Relaxed structures from a DFT study of a free-standing (211) film of 5 cation layers cut from antipolar orthorhombic (Pbca) HfO2; indexed on a 10.0 × 5.2 × 5.0 Å cell, at +3% biaxial strain, bare

They can include metastable forms, forms that only their symmetry keeps from distorting, and reference structures, such as a clean host or a free molecule. Many lattices were held, and may come from another functional. Learned potentials proposed many of the starting structures, and made any amorphous part.

A bulk crystal (HfO2), relaxed in r2SCAN+rVV10 with the lattice of the film's plane held:
{"group": "P-1", "cell": {"a": 5.098, "b": 5.277, "c": 10.112, "alpha": 91.98, "beta": 92.01, "gamma": 92.11}, "sites": [["Hf", "2i", 0.2434, 0.0325, 0.3845], ["Hf", "2i", 0.2478, 0.536, 0.1165], ["Hf", "2i", 0.2511, 0.0377, 0.8868], ["Hf", "2i", 0.2547, 0.5366, 0.6182], ["O", "2i", 0.0001, 0.2387, 0.02], ["O", "2i", 0.0009, 0.7406, 0.4778], ["O", "2i", 0.1205, 0.8664, 0.7124], ["O", "2i", 0.1229, 0.3696, 0.7895], ["O", "2i", 0.3739, 0.372, 0.2875], ["O", "2i", 0.3839, 0.8746, 0.2127], ["O", "2i", 0.4945, 0.7363, 0.9764], ["O", "2i", 0.4993, 0.7601, 0.4801]]}

A film (40 Hf and 80 O atoms), relaxed in r2SCAN+rVV10:
120
Lattice="7.4714 0 0 0.2531 12.7023 0 0 0 27.8" pbc="T T F"
O 1.727 1.904 7.018
O 2.2 9.495 7.288
O 4.35 3.387 7.378
O 3.242 6.366 7.439
O 3.888 12.292 7.408
O 6.228 9.616 7.486
O 6.832 5.999 7.638
O 0.279 12.065 7.643
Hf 3.483 1.65 7.983
Hf 2.155 11.292 8.108
Hf 0.204 1.441 8.241
Hf 4.779 5.128 8.159
Hf 5.678 11.464 8.166
Hf 6.861 7.978 8.322
O 5.54 0.958 8.412
Hf 3.216 8.194 8.397
Hf 1.287 5.296 8.474
O 0.427 3.5 8.772
O 1.354 7.417 8.857
O 1.833 0.609 9.114
O 5.106 7.312 9.097
O 4.044 10.246 9.056
O 3.027 4.817 9.421
O 5.515 4.362 9.863
O 1.56 10.676 9.932
O 3.72 2.06 10.054
O 6.253 11.693 10.08
O 7.075 8.619 10.23
O 0.522 5.582 10.312
O 7.255 1.598 10.383
O 3.174 8.183 10.489
Hf 5.252 0.842 10.822
Hf 7.209 3.709 10.863
O 3.68 12.359 10.909
Hf 3.796 3.929 11.115
Hf 1.224 7.43 11.094
Hf 3.323 10.341 11.087
Hf 1.783 0.97 11.161
Hf 5.191 7.584 11.281
Hf 7.374 10.484 11.314
O 1.721 3.105 11.432
O 5.333 9.686 11.71
O 5.471 2.799 11.832
O 4.416 5.788 11.76
O 0.826 12.263 12.016
O 1.594 9.329 12.055
O 6.923 7.222 12.296
O 1.87 6.336 12.588
O 5.353 0.163 12.707
O 7.419 4.307 12.95
O 2.571 1.323 13.013
O 4.199 7.914 13.088
O 3.519 10.798 13.106
O 3.571 3.916 13.251
O 7.215 10.398 13.379
O 7.317 1.873 13.679
Hf 1.606 3.134 13.73
Hf 3.551 6.052 13.754
Hf 5.649 3.227 13.938
Hf 5.232 9.593 13.899
Hf 7.305 12.548 13.943
Hf 7.59 6.271 14.006
Hf 1.797 9.769 14.132
Hf 3.873 12.676 14.134
O 5.525 5.358 14.319
O 1.205 7.906 14.616
O 1.855 11.93 14.616
O 1.792 5.058 14.719
O 4.522 1.782 14.839
O 5.584 11.555 14.848
O 6.123 8.131 14.924
O 3.542 9.461 15.182
O 1.749 2.384 15.593
O 6.431 3.506 15.827
O 3.761 6.597 15.835
O 0.806 10.092 15.945
O 7.211 0.253 15.999
O 7.45 6.157 16.168
O 3.741 12.587 16.221
O 3.711 4.135 16.502
Hf 5.463 5.387 16.477
Hf 7.367 8.365 16.54
Hf 3.521 2.058 16.755
Hf 2.014 5.452 16.81
Hf 1.772 11.803 16.755
Hf 3.944 8.499 16.905
Hf 7.481 2.158 16.996
O 5.591 9.792 16.977
Hf 5.764 11.866 16.962
O 1.872 7.615 17.253
O 5.478 1.336 17.512
O 5.578 7.263 17.548
O 1.822 1.033 17.701
O 0.878 4.002 17.723
O 2.899 10.331 17.688
O 7.549 11.515 18.039
O 5.716 4.639 18.337
O 3.568 2.606 18.747
O 2.772 5.727 18.743
O 7.526 8.678 18.655
O 4.823 11.999 18.799
O 7.385 2.036 19.053
O 3.804 8.404 19.053
Hf 1.724 7.636 19.3
Hf 7.481 4.12 19.637
Hf 5.784 7.729 19.562
Hf 3.577 10.542 19.561
Hf 5.443 1.154 19.734
Hf 4.229 4.497 19.667
Hf 2.119 1.483 19.768
O 0.207 6.32 19.821
Hf 7.628 10.801 19.878
O 2.096 11.946 19.872
O 5.74 9.682 20.267
O 1.802 9.436 20.354
O 5.717 3.299 20.492
O 1.65 3.362 20.497
O 4.892 6.192 20.481
O 6.854 12.48 20.597
O 3.75 1.072 20.782

A film (40 Hf and 80 O atoms), relaxed in r2SCAN+rVV10:
120
Lattice="7.4714 0 0 0.2531 12.7023 0 0 0 27.7" pbc="T T F"
O 5.251 8.508 7.017
O 4.178 3.344 7.234
O 2.393 9.755 7.234
O 7.306 6.166 7.311
O 3.291 6.253 7.274
O 7.184 0.085 7.395
O 3.628 12.533 7.483
O 1.338 3.232 7.907
O 7.171 10.297 7.898
Hf 1.579 11.419 7.928
Hf 6.875 8.072 8.036
Hf 3.293 1.798 8.148
Hf 4.812 5.055 8.058
Hf 1.524 5.419 8.126
Hf 3.565 8.381 8.077
Hf 5.639 11.693 8.192
Hf 7.294 1.904 8.408
O 5.234 1.128 8.686
O 1.602 7.499 8.739
O 1.526 0.839 8.983
O 6.256 3.795 8.997
O 5.395 6.959 9.035
O 4.41 10.251 9.021
O 3.311 4.852 9.368
O 1.66 10.823 9.815
O 0.683 5.51 10.039
O 7.151 8.546 10.093
O 6.314 11.895 10.097
O 3.464 2.217 10.186
O 3.491 8.223 10.295
O 7.178 1.861 10.456
Hf 5.112 0.988 10.848
Hf 1.511 7.372 10.8
O 3.63 12.462 10.83
Hf 7.02 4.05 10.923
Hf 3.464 10.352 10.868
Hf 5.482 7.474 11.042
Hf 1.687 1.095 11.082
Hf 7.443 10.471 11.112
Hf 3.577 4.123 11.225
O 5.323 5.37 11.228
O 1.548 3.253 11.518
O 5.474 9.667 11.608
O 5.284 2.901 11.805
O 1.729 9.309 11.803
O 2.613 5.973 11.882
O 0.803 12.324 11.927
O 7.265 7.102 12.131
O 5.311 0.189 12.694
O 4.495 7.716 12.918
O 2.502 1.369 12.974
O 3.586 10.725 12.967
O 7.296 4.384 13.055
O 7.329 10.359 13.216
O 3.536 4.045 13.352
O 7.233 1.904 13.668
Hf 1.493 3.172 13.702
Hf 5.339 9.543 13.705
Hf 3.413 6.206 13.789
Hf 7.313 12.534 13.803
Hf 5.535 3.296 13.911
Hf 1.889 9.669 13.897
Hf 7.455 6.33 13.998
O 1.715 7.597 14.032
Hf 3.862 12.661 13.995
O 5.412 5.457 14.348
O 1.872 11.845 14.484
O 1.653 5.118 14.645
O 6.446 8.133 14.725
O 5.615 11.479 14.733
O 4.453 1.786 14.782
O 3.637 9.313 15.006
O 1.683 2.401 15.569
O 6.335 3.529 15.818
O 0.927 9.88 15.774
O 7.219 0.194 15.897
O 3.664 6.601 15.895
O 3.727 12.537 16.092
O 7.4 6.249 16.182
O 3.625 4.132 16.472
Hf 5.371 5.379 16.475
Hf 7.261 8.406 16.618
Hf 1.758 11.733 16.588
Hf 3.465 2.028 16.658
Hf 1.927 5.452 16.777
Hf 5.737 11.853 16.832
Hf 7.436 2.13 16.9
Hf 3.836 8.515 16.852
O 5.571 9.742 16.87
O 1.77 7.641 17.244
O 5.457 1.279 17.405
O 5.483 7.285 17.514
O 1.796 0.956 17.608
O 2.887 10.309 17.604
O 0.793 3.992 17.662
O 7.541 11.382 17.885
O 5.637 4.65 18.333
O 3.552 2.543 18.665
O 2.691 5.708 18.704
O 7.421 8.664 18.717
O 4.791 11.953 18.679
O 7.346 2.004 18.961
O 3.713 8.375 19.014
Hf 1.653 7.599 19.292
Hf 3.563 10.511 19.508
Hf 5.382 1.122 19.624
Hf 7.423 4.083 19.574
Hf 4.135 4.448 19.642
Hf 5.654 7.704 19.553
Hf 2.072 1.431 19.664
O 0.138 6.271 19.794
Hf 7.622 10.787 19.772
O 2.03 11.908 19.802
O 5.573 9.671 20.217
O 1.764 9.417 20.305
O 5.655 3.249 20.426
O 1.641 3.337 20.389
O 4.769 6.158 20.466
O 6.809 12.45 20.466
O 3.696 0.994 20.683

A film (40 Hf and 80 O atoms), relaxed in r2SCAN+rVV10:
120
Lattice="7.4714 0 0 0.2531 12.7023 0 0 0 27.7" pbc="T T F"
O 1.629 1.96 6.998
O 4.194 3.42 7.284
O 3.13 6.429 7.372
O 7.311 6.479 7.38
O 6.187 9.758 7.433
O 3.78 12.348 7.363
O 1.696 9.38 7.538
O 7.669 12.149 7.588
Hf 3.38 1.706 7.963
Hf 7.368 8.34 8.118
Hf 2.044 11.357 8.084
Hf 5.61 11.547 8.114
Hf 0.116 1.53 8.222
Hf 4.534 5.141 8.162
O 5.444 1.037 8.409
Hf 1.189 5.418 8.427
Hf 3.345 8.193 8.455
O 0.335 3.592 8.719
O 3.94 10.261 8.884
O 5.158 7.226 8.959
O 1.743 0.63 9.071
O 1.606 7.393 9.123
O 2.953 4.867 9.388
O 5.4 4.273 9.742
O 1.577 10.799 9.92
O 6.203 11.728 10.026
O 3.595 2.131 10.059
O 7.148 8.668 10.12
O 0.3 5.681 10.245
O 7.201 1.669 10.342
O 3.408 8.253 10.516
Hf 5.192 0.929 10.768
Hf 7.099 3.812 10.812
O 3.667 12.408 10.858
Hf 3.381 10.372 11.016
Hf 1.751 1.049 11.109
Hf 3.707 4.085 11.137
Hf 5.377 7.557 11.101
Hf 1.358 7.376 11.175
Hf 7.393 10.516 11.231
O 1.622 3.15 11.442
O 5.414 9.707 11.643
O 4.784 5.737 11.735
O 5.402 2.842 11.808
O 1.67 9.385 11.919
O 2.304 5.868 12.011
O 0.794 12.325 11.962
O 7.085 7.273 12.278
O 5.339 0.18 12.653
O 2.537 1.337 12.984
O 7.342 4.376 12.952
O 4.367 7.887 13.002
O 3.565 10.76 13.048
O 3.573 3.935 13.286
O 7.289 10.379 13.308
O 7.28 1.906 13.669
Hf 1.559 3.182 13.667
Hf 3.52 6.15 13.663
Hf 5.328 9.556 13.797
Hf 5.588 3.271 13.891
Hf 7.314 12.561 13.851
Hf 7.489 6.277 14.026
O 1.684 7.606 13.978
Hf 1.883 9.677 13.999
Hf 3.883 12.673 14.036
O 5.464 5.414 14.348
O 1.865 11.871 14.536
O 1.715 5.093 14.642
O 4.509 1.772 14.798
O 6.409 8.117 14.786
O 5.612 11.53 14.772
O 3.617 9.381 15.095
O 1.724 2.404 15.55
O 6.378 3.529 15.811
O 3.706 6.606 15.84
O 0.914 9.891 15.829
O 7.229 0.211 15.937
O 3.738 12.553 16.133
O 7.436 6.235 16.165
O 3.666 4.133 16.473
Hf 5.388 5.374 16.469
Hf 7.265 8.395 16.641
Hf 1.775 11.753 16.636
Hf 3.492 2.035 16.669
Hf 1.978 5.455 16.755
Hf 7.469 2.149 16.905
Hf 3.858 8.491 16.878
O 5.588 9.746 16.892
Hf 5.751 11.866 16.873
O 1.799 7.635 17.244
O 5.475 1.295 17.433
O 5.51 7.269 17.534
O 1.816 0.979 17.622
O 2.899 10.31 17.635
O 0.837 4.004 17.663
O 7.552 11.399 17.923
O 5.671 4.648 18.332
O 3.57 2.56 18.675
O 2.741 5.717 18.692
O 7.448 8.658 18.73
O 4.808 11.964 18.713
O 7.375 2.018 18.971
O 3.742 8.376 19.034
Hf 1.682 7.599 19.299
Hf 3.575 10.519 19.527
Hf 5.411 1.141 19.647
Hf 7.455 4.092 19.576
Hf 4.167 4.456 19.643
Hf 5.684 7.708 19.573
Hf 2.098 1.449 19.682
O 0.176 6.271 19.806
Hf 7.635 10.794 19.803
O 2.053 11.919 19.82
O 5.611 9.676 20.236
O 1.783 9.418 20.32
O 5.685 3.258 20.434
O 1.667 3.352 20.403
O 4.805 6.161 20.48
O 6.833 12.465 20.493
O 3.721 1.02 20.702

A film (40 Hf and 80 O atoms), relaxed in r2SCAN+rVV10:
120
Lattice="7.4714 0 0 0.2531 12.7023 0 0 0 27.7" pbc="T T F"
O 5.255 8.518 6.998
O 4.182 3.352 7.215
O 2.399 9.764 7.217
O 7.314 6.178 7.289
O 3.296 6.262 7.257
O 7.192 0.095 7.379
O 3.63 12.542 7.467
O 1.341 3.242 7.889
O 7.177 10.306 7.878
Hf 1.587 11.429 7.91
Hf 4.813 5.062 8.042
Hf 6.88 8.082 8.016
Hf 3.299 1.807 8.132
Hf 1.528 5.428 8.107
Hf 3.571 8.389 8.059
Hf 5.646 11.701 8.174
Hf 7.3 1.913 8.393
O 5.239 1.136 8.668
O 1.607 7.508 8.722
O 1.532 0.85 8.968
O 6.258 3.802 8.98
O 5.401 6.968 9.016
O 4.417 10.261 9.005
O 3.313 4.858 9.35
O 1.667 10.835 9.798
O 0.684 5.519 10.018
O 7.156 8.556 10.073
O 6.321 11.905 10.077
O 3.47 2.227 10.171
O 3.496 8.233 10.277
O 7.183 1.873 10.441
Hf 5.12 0.997 10.831
Hf 1.513 7.382 10.782
O 3.636 12.472 10.821
Hf 7.022 4.064 10.905
Hf 3.47 10.358 10.851
Hf 5.488 7.486 11.022
Hf 1.694 1.104 11.067
Hf 7.449 10.482 11.097
Hf 3.582 4.132 11.209
O 5.325 5.378 11.208
O 1.55 3.264 11.507
O 5.483 9.675 11.593
O 5.288 2.908 11.795
O 1.734 9.318 11.782
O 2.613 5.978 11.855
O 0.81 12.336 11.912
O 7.266 7.106 12.111
O 5.327 0.195 12.671
O 4.502 7.723 12.897
O 3.592 10.729 12.948
O 2.503 1.379 12.964
O 7.286 4.393 13.041
O 7.34 10.371 13.198
O 3.543 4.06 13.34
O 7.237 1.917 13.679
Hf 1.491 3.185 13.68
Hf 5.348 9.549 13.695
Hf 3.403 6.226 13.761
Hf 7.323 12.535 13.795
Hf 5.545 3.309 13.895
Hf 1.893 9.675 13.881
Hf 7.45 6.357 13.99
O 1.719 7.602 13.993
Hf 3.872 12.658 13.962
O 5.409 5.486 14.34
O 1.883 11.842 14.471
O 1.637 5.117 14.622
O 6.47 8.155 14.705
O 5.625 11.489 14.71
O 4.47 1.791 14.75
O 3.642 9.308 14.986
O 1.694 2.428 15.563
O 6.314 3.546 15.836
O 0.94 9.877 15.761
O 7.235 0.177 15.893
O 3.579 6.589 15.865
O 3.745 12.55 16.055
O 7.426 6.284 16.179
Hf 5.308 5.356 16.439
O 3.633 4.129 16.479
Hf 3.478 2.006 16.611
Hf 7.225 8.443 16.64
Hf 1.769 11.705 16.584
Hf 1.896 5.506 16.736
O 5.566 9.779 16.849
Hf 5.751 11.867 16.822
Hf 7.472 2.126 16.891
Hf 3.807 8.543 16.858
O 5.43 7.299 17.308
O 1.758 7.707 17.276
O 5.54 1.337 17.386
O 1.803 0.925 17.563
O 0.715 4.041 17.643
O 2.937 10.328 17.593
O 7.541 11.321 17.894
O 5.555 5.077 18.482
O 3.557 2.504 18.591
O 4.762 12.088 18.62
O 2.651 5.704 18.667
O 7.252 8.442 18.764
O 7.482 2.018 18.987
O 3.779 8.306 19.041
Hf 1.628 7.624 19.307
Hf 5.619 7.031 19.358
Hf 3.64 10.531 19.511
Hf 5.413 1.177 19.597
Hf 2.106 1.319 19.624
Hf 7.472 4.077 19.556
Hf 3.831 4.323 19.754
Hf 7.434 10.766 19.81
O 2.178 11.98 19.841
O 7.587 6.184 19.898
O 1.692 9.455 20.202
O 5.558 10.073 20.192
O 5.652 3.27 20.25
O 1.846 3.505 20.315
O 6.896 12.563 20.438
O 4.509 5.991 20.64
O 3.757 1.155 20.702
